Relaxed structures: CuZn4As3

In CuZn4As3, every Zn atom was replaced by Mg or Cd. Each began in the structure of CuZn4As3, and the atoms and the lattice relaxed within its symmetry.

CuZn4As3 (P-6m2), unstable to distortion according to a learned potential, relaxed in PBEsol (Quantum ESPRESSO):
{"group": "P-6m2", "cell": {"a": 4.407, "c": 8.316}, "sites": [["As", "1d", "1/3", "2/3", 0.5], ["As", "2i", "2/3", "1/3", 0.1525], ["Cu", "1f", "2/3", "1/3", 0.5], ["Zn", "1a", 0, 0, 0], ["Zn", "1b", 0, 0, 0.5], ["Zn", "2h", "1/3", "2/3", 0.1841]]}

CuZn4As3 (P-6m2), unstable to distortion according to a learned potential, relaxed in PBE (SIESTA):
{"group": "P-6m2", "cell": {"a": 4.489, "c": 8.316}, "sites": [["As", "1d", "1/3", "2/3", 0.5], ["As", "2i", "2/3", "1/3", 0.1566], ["Cu", "1f", "2/3", "1/3", 0.5], ["Zn", "1a", 0, 0, 0], ["Zn", "1b", 0, 0, 0.5], ["Zn", "2h", "1/3", "2/3", 0.1752]]}

CuMg4As3 (P-6m2), unstable to distortion according to a learned potential, relaxed in PBE (SIESTA):
{"group": "P-6m2", "cell": {"a": 4.476, "c": 10.105}, "sites": [["As", "1d", "1/3", "2/3", 0.5], ["As", "2i", "2/3", "1/3", 0.1741], ["Cu", "1f", "2/3", "1/3", 0.5], ["Mg", "1a", 0, 0, 0], ["Mg", "1b", 0, 0, 0.5], ["Mg", "2h", "1/3", "2/3", 0.236]]}

CuCd4As3 (P-6m2), unstable to distortion according to a learned potential, relaxed in PBEsol (Quantum ESPRESSO):
{"group": "P-6m2", "cell": {"a": 4.726, "c": 8.831}, "sites": [["As", "1d", "1/3", "2/3", 0.5], ["As", "2i", "2/3", "1/3", 0.1455], ["Cd", "1a", 0, 0, 0], ["Cd", "1b", 0, 0, 0.5], ["Cd", "2h", "1/3", "2/3", 0.1873], ["Cu", "1f", "2/3", "1/3", 0.5]]}

CuCd4As3 (P-6m2), unstable to distortion according to a learned potential, relaxed in PBE (SIESTA):
{"group": "P-6m2", "cell": {"a": 4.812, "c": 8.807}, "sites": [["As", "1d", "1/3", "2/3", 0.5], ["As", "2i", "2/3", "1/3", 0.1506], ["Cd", "1a", 0, 0, 0], ["Cd", "1b", 0, 0, 0.5], ["Cd", "2h", "1/3", "2/3", 0.1831], ["Cu", "1f", "2/3", "1/3", 0.5]]}
